Relaxed point defects in MgSCdSe (Pmn21)

Each is one defect in a periodic cell, named by the atoms that it adds and removes. Nearby atoms may have rearranged, and its site needn't be the most stable one. Unless it was free, the lattice is the bulk crystal's, which may come from another functional.

S in place of one Mg atom (Cd12Mg11S13Se12, charge +1, atomic moments summing to 0.7 μB), loosely relaxed in r2SCAN:
48
Lattice="0 7.2841 -6.7512 0 7.2841 6.7512 12.5138 0 0" pbc="T T T"
S 4.182 7.784 -4.312
S 8.306 7.785 -4.31
S 12.507 8.036 -4.312
Cd 4.208 10.202 -3.504
Cd 8.299 10.201 -3.497
Mg 2.151 6.792 -3.411
Mg 6.246 6.762 -3.397
Mg 10.337 6.773 -3.443
Cd 0.003 10.518 -3.364
S 2.054 6.771 -0.951
S 10.454 6.756 -0.973
Se 4.166 2.881 -0.915
Se 8.311 2.882 -0.92
S 6.254 6.753 -0.94
Se 4.156 10.176 -0.871
Se 8.35 10.174 -0.864
Se 12.495 10.178 -0.784
Se 12.503 2.825 -0.683
Cd 6.24 4.327 -0.17
Cd 6.254 11.614 -0.199
Cd 2.201 4.372 -0.13
Cd 10.249 4.376 -0.107
Cd 2.091 11.606 -0.107
Cd 10.396 11.652 -0.124
Mg 4.242 0.47 -0.027
Mg 8.295 0.465 -0.029
Mg 12.503 7.739 0.012
Mg 4.18 7.762 -0.046
Mg 8.335 7.759 -0.048
S 0.204 0.812 0.294
S 4.183 7.788 2.41
S 8.33 7.777 2.409
Se 2.141 4.373 2.49
Se 6.254 4.356 2.474
Se 10.368 4.375 2.503
S 12.507 7.708 2.484
Se 6.249 11.654 2.457
Se 2.043 11.641 2.57
Se 10.449 11.623 2.563
Cd 12.506 10.125 3.104
Cd 4.194 10.208 3.181
Cd 8.299 10.197 3.176
Mg 2.142 6.787 3.345
Mg 6.256 6.776 3.327
Mg 10.363 6.786 3.39
S 2.284 6.676 5.773
S 10.27 6.715 5.803
S 6.262 6.752 5.786

S in place of one Mg atom (Cd12Mg11S13Se12, charge -1, atomic moments summing to 0.6 μB), loosely relaxed in r2SCAN:
48
Lattice="0 7.2841 -6.7512 0 7.2841 6.7512 12.5138 0 0" pbc="T T T"
S 8.302 7.794 -4.289
S 4.192 7.789 -4.231
S 12.436 7.861 -4.036
Cd 4.147 10.244 -3.541
Cd 8.349 10.222 -3.505
Cd 12.468 10.281 -3.476
Mg 6.261 6.779 -3.373
Mg 10.379 6.79 -3.373
Mg 2.027 6.869 -3.418
Se 12.508 2.771 -0.867
Se 4.141 2.943 -0.876
Se 8.31 2.929 -0.865
S 10.363 6.739 -0.898
S 2.068 6.799 -0.911
S 6.247 6.765 -0.91
Se 4.207 10.176 -0.885
Se 8.346 10.203 -0.854
Se 12.422 10.25 -0.82
Cd 1.97 4.332 -0.247
Cd 10.469 4.275 -0.175
Cd 6.271 11.673 -0.172
Cd 6.244 4.34 -0.123
Mg 12.451 7.791 -0.095
Cd 2.072 11.467 -0.101
Cd 10.376 11.797 -0.15
Mg 8.318 0.488 -0.033
Mg 4.165 7.761 -0.043
Mg 8.314 7.781 -0.003
Mg 4.111 0.555 0.064
S 1.2 0.283 0.235
Se 2.059 4.343 2.428
S 4.145 7.812 2.419
S 12.434 7.794 2.389
Se 6.247 4.388 2.532
Se 10.391 4.393 2.474
S 8.268 7.801 2.45
Se 2.052 11.686 2.521
Se 6.236 11.655 2.49
Se 10.399 11.651 2.519
Mg 2.013 6.785 3.134
Cd 4.142 10.245 3.224
Cd 8.321 10.224 3.239
Cd 12.478 10.213 3.259
Mg 6.208 6.812 3.397
Mg 10.346 6.793 3.391
S 2.438 6.529 5.58
S 10.283 6.823 5.774
S 6.196 6.827 5.862

S in place of one Cd atom (Cd11Mg12S13Se12, charge +2), loosely relaxed in r2SCAN:
48
Lattice="0 7.2841 -6.7512 0 7.2841 6.7512 12.5138 0 0" pbc="T T T"
S 4.168 7.731 -4.297
S 8.343 7.727 -4.3
S 12.511 7.645 -4.221
Cd 4.248 10.108 -3.492
Cd 8.262 10.106 -3.502
S 0.003 10.499 -3.492
Mg 2.099 6.717 -3.396
Mg 6.255 6.725 -3.393
Mg 10.412 6.713 -3.397
Se 12.512 10.387 -1.194
Se 0.001 2.866 -0.864
S 2.102 6.754 -0.91
S 6.256 6.81 -0.925
S 10.411 6.755 -0.91
Se 4.161 10.191 -0.874
Se 8.344 10.186 -0.882
Se 4.163 2.944 -0.834
Se 8.355 2.942 -0.831
Cd 2.045 4.323 -0.217
Cd 10.472 4.323 -0.221
Cd 6.258 4.386 -0.195
Mg 0 7.734 -0.162
Cd 2.212 11.75 -0.176
Cd 10.291 11.747 -0.182
Cd 6.254 11.63 -0.117
Mg 4.188 0.514 -0.009
Mg 8.325 0.511 -0.011
Mg 4.181 7.765 0.003
Mg 8.331 7.763 0.003
Mg 12.512 0.469 0.104
S 0.001 7.851 2.319
Se 2.092 11.588 2.442
Se 10.42 11.584 2.437
Se 6.254 4.339 2.48
S 4.156 7.711 2.471
S 8.358 7.71 2.47
Se 6.259 11.579 2.527
Se 1.931 4.366 2.621
Se 10.588 4.36 2.616
Cd -0.001 10.245 3.238
Cd 4.168 10.168 3.243
Cd 8.346 10.165 3.247
Mg 6.257 6.751 3.4
Mg 10.492 6.946 3.388
Mg 2.024 6.951 3.392
S 2.068 6.855 5.831
S 10.443 6.853 5.827
S 6.255 6.776 5.853

S in place of one Cd atom (Cd11Mg12S13Se12, charge +1, atomic moments summing to 0.6 μB), relaxed in r2SCAN:
48
Lattice="0 7.2841 -6.7512 0 7.2841 6.7512 12.5138 0 0" pbc="T T T"
S 4.166 7.723 -4.299
S 8.346 7.72 -4.3
S 12.512 7.661 -4.262
Cd 4.219 10.116 -3.505
Cd 8.293 10.114 -3.513
Mg 2.054 6.74 -3.414
Mg 6.256 6.734 -3.397
Mg 10.457 6.736 -3.413
S 0.002 10.765 -3.36
Se 12.51 10.321 -1.035
Se 0 2.872 -0.869
S 2.102 6.754 -0.922
S 6.256 6.794 -0.927
S 10.411 6.754 -0.921
Se 4.153 10.194 -0.874
Se 8.352 10.191 -0.88
Se 4.168 2.921 -0.849
Se 8.346 2.921 -0.844
Cd 2.054 4.319 -0.205
Cd 10.461 4.319 -0.203
Cd 6.256 4.367 -0.176
Cd 10.345 11.719 -0.152
Mg 0 7.739 -0.143
Cd 6.254 11.617 -0.134
Cd 2.157 11.721 -0.147
Mg 4.176 0.493 -0.013
Mg 8.335 0.492 -0.014
Mg 4.177 7.768 -0.012
Mg 8.337 7.767 -0.012
Mg 12.512 0.468 0.092
S 0.001 7.816 2.345
Se 6.256 4.331 2.493
S 4.179 7.739 2.455
S 8.337 7.737 2.456
Se 2.1 11.589 2.478
Se 6.259 11.598 2.513
Se 10.41 11.585 2.473
Se 2.076 4.39 2.552
Se 10.445 4.386 2.554
Cd 4.177 10.176 3.237
Cd 8.336 10.173 3.243
Cd 12.512 10.224 3.234
Mg 6.257 6.75 3.384
Mg 2.06 6.89 3.361
Mg 10.457 6.888 3.361
S 2.073 6.829 5.814
S 6.256 6.767 5.844
S 10.438 6.828 5.813

Se in place of one Mg atom (Cd12Mg11S12Se13, charge +2), loosely relaxed in r2SCAN:
48
Lattice="0 7.2841 -6.7512 0 7.2841 6.7512 12.5138 0 0" pbc="T T T"
S 4.181 7.786 -4.285
S 8.33 7.786 -4.285
S 12.512 7.881 -4.284
Cd 4.215 10.211 -3.507
Cd 8.293 10.211 -3.506
Cd 12.51 10.361 -3.459
Mg 2.154 6.773 -3.381
Mg 6.256 6.779 -3.368
Mg 10.357 6.772 -3.383
Se 4.183 2.902 -0.914
Se 8.322 2.904 -0.912
S 2.065 6.759 -0.925
S 6.256 6.796 -0.916
S 10.448 6.76 -0.928
Se 4.167 10.215 -0.87
Se 8.344 10.216 -0.868
Se -0.001 2.768 -0.83
Se 12.51 10.178 -0.842
Cd 6.252 4.369 -0.165
Cd 2.238 4.378 -0.082
Cd 10.27 4.379 -0.086
Cd 2.087 11.566 -0.089
Cd 6.255 11.636 -0.144
Cd 10.422 11.57 -0.087
Se 0.001 0.51 -0.024
Mg 4.266 0.54 0.028
Mg 8.245 0.542 0.028
Mg -0.001 7.746 -0.01
Mg 4.177 7.79 -0.029
Mg 8.335 7.789 -0.029
S 4.178 7.783 2.436
S 8.333 7.783 2.436
Se 2.114 4.365 2.529
Se 6.253 4.366 2.476
Se 10.395 4.363 2.525
S 12.512 7.745 2.461
Se 6.255 11.667 2.493
Se 2.077 11.644 2.552
Se 10.434 11.642 2.554
Cd 0 10.174 3.062
Cd 4.208 10.205 3.182
Cd 8.302 10.204 3.184
Mg 2.114 6.804 3.289
Mg 6.256 6.776 3.338
Mg 10.397 6.801 3.288
S 2.144 6.773 5.826
S 6.256 6.771 5.807
S 10.368 6.776 5.825

Se in place of one Mg atom (Cd12Mg11S12Se13, charge -2), relaxed in r2SCAN:
48
Lattice="0 7.2841 -6.7512 0 7.2841 6.7512 12.5138 0 0" pbc="T T T"
Se 1.004 7.308 -5.917
S 8.31 7.806 -4.318
S 4.283 7.81 -4.212
S 12.396 7.91 -3.835
Mg 2.096 6.772 -3.581
Cd 8.35 10.23 -3.51
Cd 4.103 10.253 -3.495
Cd 12.462 10.401 -3.495
Mg 6.3 6.758 -3.382
Mg 10.328 6.772 -3.368
S 2.096 6.781 -1.01
Se 12.421 2.803 -0.881
Se 8.3 2.967 -0.866
S 6.276 6.754 -0.922
S 10.346 6.819 -0.903
Se 4.142 10.184 -0.856
Se 8.348 10.237 -0.862
Se 4.14 2.909 -0.829
Se 12.458 10.297 -0.837
Cd 1.916 4.312 -0.353
Cd 10.491 4.351 -0.255
Mg 12.505 7.816 -0.161
Cd 6.224 11.657 -0.197
Cd 10.415 11.836 -0.181
Mg 8.311 0.513 -0.068
Cd 6.212 4.334 -0.103
Mg 4.167 7.751 -0.105
Mg 8.3 7.826 0.003
Cd 2.033 11.666 -0.048
Mg 4.054 0.5 0.086
Se 2.066 4.343 2.336
S 12.472 7.788 2.331
Se 10.352 4.429 2.423
S 4.195 7.741 2.357
S 8.263 7.823 2.451
Se 6.232 11.635 2.481
Se 10.412 11.666 2.481
Se 6.235 4.371 2.551
Se 2.148 11.514 2.59
Mg 2.052 6.764 3.17
Cd 8.335 10.251 3.24
Mg 10.378 6.826 3.333
Cd 4.216 10.108 3.281
Cd 12.483 10.202 3.284
Mg 6.217 6.788 3.413
S 2.481 6.545 5.517
S 10.258 6.847 5.714
S 6.203 6.828 5.872

Se in place of one Mg atom (Cd12Mg11S12Se13, charge +1, atomic moments summing to 0.7 μB), loosely relaxed in r2SCAN:
48
Lattice="0 7.2841 -6.7512 0 7.2841 6.7512 12.5138 0 0" pbc="T T T"
S 8.331 7.78 -4.251
S 4.176 7.783 -4.247
S 12.51 7.77 -4.146
Cd 4.191 10.22 -3.505
Cd 8.32 10.215 -3.503
Cd 12.509 10.169 -3.458
Mg 6.255 6.777 -3.359
Mg 10.413 6.788 -3.354
Mg 2.092 6.794 -3.349
Se 0.014 2.882 -0.969
Se 4.189 2.918 -0.887
Se 8.324 2.91 -0.886
S 10.429 6.749 -0.882
S 2.083 6.758 -0.878
S 6.254 6.796 -0.906
Se 4.161 10.222 -0.862
Se 8.344 10.211 -0.859
Se 12.506 10.23 -0.804
Se 0.027 0.535 -0.475
Cd 2.205 4.363 -0.057
Cd 6.26 4.375 -0.145
Cd 10.31 4.353 -0.062
Cd 2.093 11.629 -0.101
Cd 6.256 11.628 -0.128
Cd 10.404 11.636 -0.103
Mg 4.179 7.798 -0.021
Mg 8.333 7.788 -0.021
Mg 12.51 7.773 -0.021
Mg 8.245 0.54 0.059
Mg 4.274 0.554 0.067
S 4.191 7.78 2.438
S 8.319 7.776 2.437
Se 2.065 4.331 2.548
Se 10.443 4.327 2.541
Se 6.256 4.365 2.501
S 12.508 7.749 2.454
Se 2.108 11.66 2.537
Se 6.255 11.654 2.516
Se 10.401 11.652 2.538
Cd 12.512 10.209 3.003
Cd 4.19 10.201 3.204
Cd 8.317 10.196 3.205
Mg 2.119 6.78 3.27
Mg 10.385 6.772 3.286
Mg 6.256 6.775 3.366
S 2.254 6.796 5.772
S 6.251 6.771 5.836
S 10.248 6.78 5.774

Se in place of one Mg atom (Cd12Mg11S12Se13, charge -1, atomic moments summing to 0.6 μB), relaxed in r2SCAN:
48
Lattice="0 7.2841 -6.7512 0 7.2841 6.7512 12.5138 0 0" pbc="T T T"
Se 0.899 7.548 -6.093
S 4.227 7.798 -4.26
S 8.298 7.792 -4.312
S 12.392 7.914 -3.886
Cd 4.152 10.243 -3.531
Cd 8.341 10.217 -3.512
Mg 10.312 6.746 -3.362
Mg 6.266 6.769 -3.389
Mg 2.077 6.869 -3.445
Cd 12.482 10.407 -3.406
Se 0 2.747 -0.88
Se 4.156 2.928 -0.884
Se 8.311 2.929 -0.88
S 10.38 6.731 -0.899
S 2.079 6.786 -0.94
S 6.257 6.764 -0.929
Se 4.176 10.18 -0.885
Se 8.355 10.191 -0.867
Se 12.463 10.267 -0.777
Cd 1.98 4.315 -0.276
Cd 10.486 4.255 -0.196
Cd 6.261 11.644 -0.198
Cd 10.382 11.79 -0.168
Mg 8.312 0.485 -0.058
Cd 6.241 4.34 -0.134
Mg 4.17 7.763 -0.064
Mg 12.478 7.788 -0.098
Cd 2.093 11.612 -0.126
Mg 4.142 0.518 0.02
Mg 8.321 7.775 -0.016
Se 2.077 4.344 2.397
S 4.166 7.811 2.391
S 8.275 7.802 2.432
S 12.462 7.767 2.378
Se 6.249 4.383 2.519
Se 10.38 4.39 2.455
Se 6.238 11.649 2.468
Se 10.414 11.636 2.507
Se 2.059 11.679 2.525
Mg 2.057 6.777 3.182
Cd 4.149 10.231 3.216
Cd 8.319 10.222 3.223
Cd 12.498 10.181 3.233
Mg 6.214 6.806 3.376
Mg 10.354 6.796 3.359
S 2.4 6.61 5.579
S 10.26 6.806 5.739
S 6.216 6.801 5.837

Se in place of one Cd atom (Cd11Mg12S12Se13, charge +2), loosely relaxed in r2SCAN:
48
Lattice="0 7.2841 -6.7512 0 7.2841 6.7512 12.5138 0 0" pbc="T T T"
S 4.172 7.747 -4.302
S 8.34 7.745 -4.305
S 12.512 7.705 -4.223
Cd 4.259 10.132 -3.498
Cd 8.253 10.131 -3.505
Se 0 10.351 -3.53
Mg 2.135 6.727 -3.376
Mg 6.256 6.738 -3.396
Mg 10.375 6.725 -3.376
Se -0.001 10.316 -1.081
Se 4.169 2.933 -0.862
Se 8.347 2.933 -0.858
S 2.097 6.772 -0.908
S 6.256 6.804 -0.93
S 10.415 6.773 -0.908
Se 4.172 10.188 -0.873
Se 8.338 10.185 -0.879
Se 0.001 2.892 -0.839
Cd 2.079 4.335 -0.225
Cd 10.437 4.336 -0.228
Cd 6.258 4.378 -0.194
Cd 2.209 11.722 -0.162
Cd 10.3 11.721 -0.167
Mg -0.001 7.728 -0.099
Cd 6.257 11.641 -0.134
Mg -0.001 0.48 0.045
Mg 4.189 0.513 -0.017
Mg 8.323 0.511 -0.018
Mg 4.187 7.767 0.004
Mg 8.325 7.767 0.004
S 0 7.824 2.371
Se 6.255 4.359 2.475
S 4.156 7.734 2.467
S 8.357 7.731 2.468
Se 2.075 11.61 2.46
Se 6.258 11.601 2.508
Se 10.435 11.608 2.456
Se 2.033 4.363 2.573
Se 10.484 4.361 2.568
Cd 4.17 10.188 3.224
Cd 8.34 10.184 3.228
Cd 12.512 10.225 3.258
Mg 6.256 6.769 3.388
Mg 2.048 6.913 3.393
Mg 10.467 6.91 3.392
S 2.072 6.833 5.837
S 6.255 6.781 5.842
S 10.44 6.833 5.836

Mg in place of one S atom (Cd12Mg13S11Se12, charge +2), loosely relaxed in r2SCAN:
48
Lattice="0 7.2841 -6.7512 0 7.2841 6.7512 12.5138 0 0" pbc="T T T"
S 4.161 7.819 -4.247
S 8.355 7.816 -4.247
Cd 0.002 9.376 -3.618
Cd 4.204 10.289 -3.604
Cd 8.316 10.286 -3.609
Mg 6.257 6.838 -3.329
Mg 2.072 7.046 -3.19
Mg 10.443 7.043 -3.187
Se 4.089 2.935 -0.877
Se 8.426 2.937 -0.873
Se 12.512 3.149 -0.857
S 6.257 6.735 -0.867
Se 4.398 10.093 -0.923
Se 8.107 10.09 -0.929
S 2.051 6.864 -0.731
S 10.465 6.863 -0.728
Se 12.508 10.327 -0.705
Cd 2.373 11.381 -0.282
Cd 10.129 11.385 -0.287
Cd 6.255 4.284 -0.19
Cd 6.254 11.761 -0.058
Mg 4.127 0.532 0.049
Mg 8.388 0.534 0.05
Cd 2.134 4.421 0.057
Cd 10.379 4.423 0.063
Mg 4.217 7.733 0.091
Mg 8.298 7.733 0.09
Mg 0.002 7.889 0.215
Mg 12.509 12.784 0.705
Se 1.999 11.949 2.396
Se 10.507 11.948 2.392
Se 6.26 4.464 2.465
S 4.12 7.819 2.557
S 8.396 7.821 2.555
Se 6.255 11.675 2.571
Se 1.902 4.162 2.67
Se 10.617 4.166 2.675
S 0.001 7.852 2.795
Cd 4.117 10.292 3.238
Cd 8.392 10.292 3.244
Cd 12.509 10.462 3.27
Mg 2.145 6.595 3.386
Mg 10.372 6.6 3.386
Mg 6.259 6.853 3.42
Mg 0.003 8.023 5.405
S 1.964 6.672 5.949
S 6.258 6.87 5.894
S 10.553 6.674 5.951

Mg in place of one S atom (Cd12Mg13S11Se12, charge +4), relaxed in r2SCAN:
48
Lattice="0 7.2841 -6.7512 0 7.2841 6.7512 12.5138 0 0" pbc="T T T"
S 8.273 7.933 -4.4
S 4.206 8.012 -4.449
Mg 6.202 6.979 -3.589
Cd 4.307 10.37 -3.464
Cd 8.219 10.258 -3.399
Mg 2.787 6.603 -3.27
Cd 0.023 10.819 -3.214
Mg 9.322 6.334 -3.039
Mg 12.431 5.387 -2.256
S 1.866 6.686 -1.053
S 6.343 6.836 -1.104
Se 4.241 2.993 -1.033
Se 8.303 2.972 -1.022
Se 12.511 3.1 -0.96
S 10.536 6.657 -0.96
Se 4.163 10.263 -0.857
Se 8.374 10.269 -0.793
Se 12.511 10.242 -0.71
Mg 4.236 0.601 -0.161
Cd 6.275 4.425 -0.206
Cd 2.113 11.722 -0.175
Cd 6.26 11.726 -0.192
Cd 10.415 11.749 -0.171
Mg 8.293 0.583 -0.109
Cd 2.246 4.26 -0.082
Mg 4.342 7.869 -0.072
Cd 10.274 4.207 0.027
Mg 8.327 7.858 -0.031
Mg 12.493 7.839 0.091
S 4.22 7.897 2.339
Se 6.306 4.485 2.417
S 8.337 7.874 2.377
Se 2.17 4.384 2.491
Se 1.938 11.755 2.521
Se 6.302 11.804 2.455
Se 10.602 11.81 2.54
Se 10.334 4.338 2.58
S 0.002 7.621 2.573
Cd 12.497 10.019 3.057
Cd 4.218 10.323 3.088
Cd 8.361 10.28 3.091
Mg 2.292 6.787 3.282
Mg 10.248 6.757 3.324
Mg 6.268 6.875 3.307
S 2.17 6.823 5.733
S 6.266 6.833 5.747
Mg 0.017 7.83 5.695
S 10.373 6.844 5.766

Mg in place of one S atom (Cd12Mg13S11Se12, charge -2), loosely relaxed in r2SCAN:
48
Lattice="0 7.2841 -6.7512 0 7.2841 6.7512 12.5138 0 0" pbc="T T T"
Mg 0.017 6.278 -4.735
S 4.358 7.901 -4.306
S 8.145 7.915 -4.337
Se 10.46 4.599 -4.212
Se 2.117 4.533 -4.063
Cd 0.067 8.751 -3.488
Cd 8.394 10.355 -3.523
Mg 6.263 6.779 -3.364
Cd 4.01 10.325 -3.435
Mg 2.362 7.115 -3.151
Mg 10.184 7.209 -3.232
Se 12.512 10.202 -1.006
Se 12.497 2.865 -0.879
Se 8.324 3.002 -0.858
S 6.259 6.875 -0.902
Se 4.23 2.996 -0.813
S 10.373 6.763 -0.777
Se 8.342 10.297 -0.828
Se 3.938 10.402 -0.756
S 2.165 6.754 -0.696
Cd 10.543 11.737 -0.214
Cd 6.27 4.455 -0.056
Cd 6.169 11.638 -0.148
Cd 1.662 12.05 -0.05
Mg 4.245 0.568 -0.022
Mg 8.361 0.565 -0.04
Cd 2.066 4.278 0
Cd 10.45 4.311 0.016
Mg 0.005 7.855 -0.047
Mg 8.332 7.876 0.012
Mg 4.201 7.957 -0.015
S 0 7.821 2.43
S 4.256 7.839 2.408
S 8.327 7.841 2.448
Se 6.271 11.649 2.53
Se 1.805 4.202 2.585
Se 10.636 4.213 2.604
Se 6.202 4.411 2.586
Mg 2.156 6.682 3.064
Mg 10.397 6.679 3.162
Cd 0.004 10.255 3.234
Cd 8.424 10.281 3.241
Cd 4.154 10.226 3.297
Mg 6.276 6.829 3.39
S 2.362 6.954 5.465
S 10.29 6.839 5.593
S 6.298 6.814 5.845
Mg 0.089 7.586 6.268

Mg in place of one S atom (Cd12Mg13S11Se12, charge -4), loosely relaxed in r2SCAN:
48
Lattice="0 7.2841 -6.7512 0 7.2841 6.7512 12.5138 0 0" pbc="T T T"
Mg 12.437 5.984 -4.725
S 4.367 7.84 -4.243
S 8.251 7.836 -4.229
Cd 0.075 8.551 -4.135
Cd 3.919 10.271 -3.411
Cd 8.452 10.296 -3.426
Mg 6.304 6.744 -3.326
Mg 2.25 7.017 -3.256
Mg 10.331 6.971 -3.167
Se 12.507 9.893 -1.525
Se 0.008 3.067 -1.053
S 6.263 6.852 -0.862
S 2.247 6.759 -0.781
Se 4.246 2.947 -0.745
Se 8.274 2.923 -0.749
S 10.277 6.722 -0.71
Se 8.486 10.345 -0.746
Se 3.939 10.403 -0.742
Mg 0.09 0.647 -0.158
Mg 0.009 7.754 -0.238
Cd 10.957 11.768 -0.238
Cd 1.319 11.988 -0.195
Cd 6.216 11.553 -0.121
Mg 4.187 0.506 0.046
Cd 2.094 4.322 -0.021
Cd 10.431 4.263 0.009
Cd 6.261 4.441 0.044
Mg 8.303 7.916 0.042
Mg 4.21 7.97 -0.008
Mg 8.424 0.479 0.051
S 0.015 7.831 2.275
S 4.311 7.81 2.43
S 8.269 7.724 2.473
Se 10.262 11.658 2.54
Se 2.175 11.751 2.539
Se 10.596 4.273 2.59
Se 1.89 4.393 2.558
Se 6.247 11.615 2.575
Se 6.205 4.312 2.682
Mg 2.155 6.818 3.142
Cd 12.498 10.262 3.085
Mg 10.443 6.725 3.188
Cd 8.307 10.119 3.341
Cd 4.117 10.203 3.349
Mg 6.257 6.731 3.463
S 10.386 6.945 5.606
S 2.238 7.01 5.556
S 6.295 6.779 5.923

Mg in place of one S atom (Cd12Mg13S11Se12, charge +3, atomic moments summing to 0.3 μB), relaxed in r2SCAN:
48
Lattice="0 7.2841 -6.7512 0 7.2841 6.7512 12.5138 0 0" pbc="T T T"
S 8.146 7.944 -4.391
S 4.206 8.01 -4.415
Se 1.98 4.709 -4.188
Mg 6.127 6.869 -3.482
Cd 8.343 10.323 -3.474
Cd 4.324 10.415 -3.535
Mg 2.217 7.236 -3.408
Cd 0.205 9.931 -3.338
Mg 9.605 6.586 -3.18
Mg 12.474 5.39 -2.218
Se 4.249 2.991 -1.02
Se 8.32 2.965 -0.975
Se 0.035 3.108 -1.02
S 1.882 6.715 -0.986
S 6.26 6.853 -1.019
S 10.541 6.64 -0.932
Se 4.13 10.268 -0.892
Se 8.374 10.248 -0.839
Se 0.022 10.213 -0.668
Cd 6.279 4.434 -0.201
Cd 6.247 11.693 -0.217
Cd 10.437 11.714 -0.205
Mg 4.22 0.606 -0.122
Mg 8.258 0.561 -0.107
Mg 4.188 7.85 -0.093
Cd 2.103 11.746 -0.143
Cd 2.262 4.259 -0.028
Mg 8.284 7.847 -0.025
Cd 10.322 4.159 0.094
Mg 12.491 7.825 0.159
S 4.154 7.942 2.347
Se 6.363 4.528 2.428
S 8.38 7.847 2.393
Se 6.325 11.741 2.434
Se 2.083 4.327 2.543
Se 10.594 11.82 2.535
Se 10.628 4.181 2.649
S 0.001 7.672 2.66
Cd 0.137 10.13 2.915
Cd 8.411 10.278 3.139
Cd 4.165 10.408 3.103
Mg 10.269 6.625 3.319
Mg 2.28 6.733 3.309
Mg 6.239 6.933 3.284
Mg 12.499 7.839 5.535
S 6.231 6.82 5.734
S 2.149 6.847 5.754
S 10.345 6.825 5.764

Mg in place of one S atom (Cd12Mg13S11Se12, charge -1, atomic moments summing to 0.3 μB), relaxed in r2SCAN:
48
Lattice="0 7.2841 -6.7512 0 7.2841 6.7512 12.5138 0 0" pbc="T T T"
Mg 0.014 6.167 -4.889
S 4.285 7.908 -4.296
S 8.232 7.901 -4.312
Se 10.451 4.582 -4.203
Se 2.101 4.551 -4.13
Cd 12.509 8.887 -3.487
Cd 4.068 10.363 -3.477
Cd 8.398 10.357 -3.52
Mg 6.261 6.832 -3.384
Mg 10.207 7.068 -3.154
Mg 2.319 7.046 -3.138
Se 12.506 2.892 -0.882
S 6.256 6.877 -0.919
Se 12.496 10.216 -0.937
Se 4.204 3.016 -0.826
Se 8.326 3.011 -0.847
Se 8.344 10.297 -0.833
Se 4.021 10.359 -0.797
S 2.139 6.778 -0.707
S 10.376 6.771 -0.726
Cd 6.198 11.667 -0.154
Cd 10.501 11.753 -0.221
Cd 6.263 4.461 -0.085
Cd 1.844 11.91 -0.15
Mg 4.229 0.587 -0.022
Mg 8.346 0.575 -0.033
Cd 2.062 4.3 0.011
Cd 10.448 4.306 0.03
Mg 4.207 7.931 -0.004
Mg 8.309 7.886 0.021
Mg 12.51 7.864 0.005
S 4.226 7.856 2.426
S 0.002 7.821 2.477
S 8.329 7.853 2.458
Se 6.267 11.686 2.523
Se 1.819 4.173 2.595
Se 10.658 4.178 2.616
Se 6.236 4.439 2.562
Mg 2.149 6.666 3.101
Mg 10.394 6.663 3.168
Cd 0.007 10.262 3.247
Cd 4.173 10.257 3.288
Cd 8.374 10.281 3.266
Mg 6.266 6.852 3.393
S 2.341 6.908 5.514
S 10.276 6.85 5.602
S 6.283 6.835 5.852
Mg 0.068 7.625 6.2

Mg in place of one S atom (Cd12Mg13S11Se12, charge -3, atomic moments summing to 0.3 μB), loosely relaxed in r2SCAN:
48
Lattice="0 7.2841 -6.7512 0 7.2841 6.7512 12.5138 0 0" pbc="T T T"
Mg 12.439 5.908 -4.772
S 4.364 7.881 -4.264
S 8.214 7.855 -4.252
Cd 0.01 8.508 -3.994
Cd 3.969 10.317 -3.423
Cd 8.449 10.305 -3.431
Mg 6.282 6.762 -3.326
Mg 2.292 7 -3.321
Mg 10.254 6.98 -3.193
Se 0.016 9.885 -1.506
Se 0.001 3.038 -0.95
S 6.255 6.864 -0.863
Se 8.272 2.945 -0.763
Se 4.227 2.967 -0.771
S 2.211 6.773 -0.835
Se 3.955 10.412 -0.751
S 10.286 6.732 -0.732
Se 8.491 10.354 -0.749
Cd 10.956 11.755 -0.251
Mg 0.119 0.586 -0.191
Mg 12.51 7.762 -0.188
Cd 1.423 11.901 -0.222
Cd 6.229 11.577 -0.137
Mg 4.212 0.525 0.022
Mg 8.403 0.499 0.031
Cd 10.395 4.298 0.025
Cd 2.107 4.362 -0.026
Cd 6.25 4.446 0.021
Mg 8.309 7.92 0.047
Mg 4.184 7.967 -0.022
S 0.011 7.839 2.31
S 4.26 7.826 2.424
Se 1.888 4.345 2.542
S 8.293 7.743 2.485
Se 10.609 4.248 2.596
Se 6.253 11.631 2.563
Se 2.136 11.715 2.568
Se 10.312 11.667 2.563
Se 6.224 4.344 2.658
Mg 2.135 6.776 3.149
Mg 10.448 6.708 3.206
Cd 12.489 10.223 3.204
Cd 8.316 10.145 3.342
Cd 4.149 10.217 3.338
Mg 6.246 6.765 3.43
S 2.249 6.977 5.575
S 10.405 6.95 5.641
S 6.298 6.786 5.89

Mg in place of one Se atom (Cd12Mg13S12Se11, charge +2), relaxed in r2SCAN:
48
Lattice="0 7.2841 -6.7512 0 7.2841 6.7512 12.5138 0 0" pbc="T T T"
S 0.002 7.63 -4.273
S 4.126 7.751 -4.268
S 8.39 7.752 -4.266
Mg 2.11 6.678 -3.357
Mg 10.407 6.674 -3.361
Mg 6.258 6.775 -3.395
Cd 4.165 10.151 -3.389
Cd 8.351 10.151 -3.379
S 6.258 6.742 -0.922
S 2.084 6.801 -0.86
S 10.431 6.799 -0.865
Se 4.155 2.83 -0.817
Se 8.355 2.827 -0.824
Se 3.964 10.278 -0.766
Se 8.555 10.279 -0.757
Se 12.508 2.96 -0.596
Cd 6.258 4.29 -0.104
Cd 2.217 4.381 -0.082
Cd 10.284 4.383 -0.084
Cd 11.046 11.249 -0.107
Cd 1.485 11.262 -0.11
Cd 6.256 11.54 -0.148
Mg 0 0.435 0.011
Mg 4.142 0.372 0.014
Mg 8.375 0.371 0.015
Mg 4.226 7.835 -0.038
Mg 8.291 7.835 -0.039
Mg -0.001 7.406 0.189
Cd 12.507 2.795 2.314
S 4.292 7.822 2.43
S 8.219 7.819 2.428
Se 2.044 11.536 2.525
Se 10.476 11.53 2.525
Se 6.26 11.658 2.504
Se 6.258 4.264 2.561
S 0 7.705 2.626
Se 2.021 4.415 2.677
Se 10.486 4.423 2.672
Mg 2.292 6.953 3.341
Mg 10.219 6.959 3.344
Cd 4.215 10.245 3.269
Cd 8.303 10.241 3.265
Mg 6.255 6.695 3.411
Cd 0.005 10.214 3.463
Mg 12.508 5.319 4.425
S 1.956 6.623 5.766
S 10.561 6.621 5.764
S 6.258 6.72 5.87
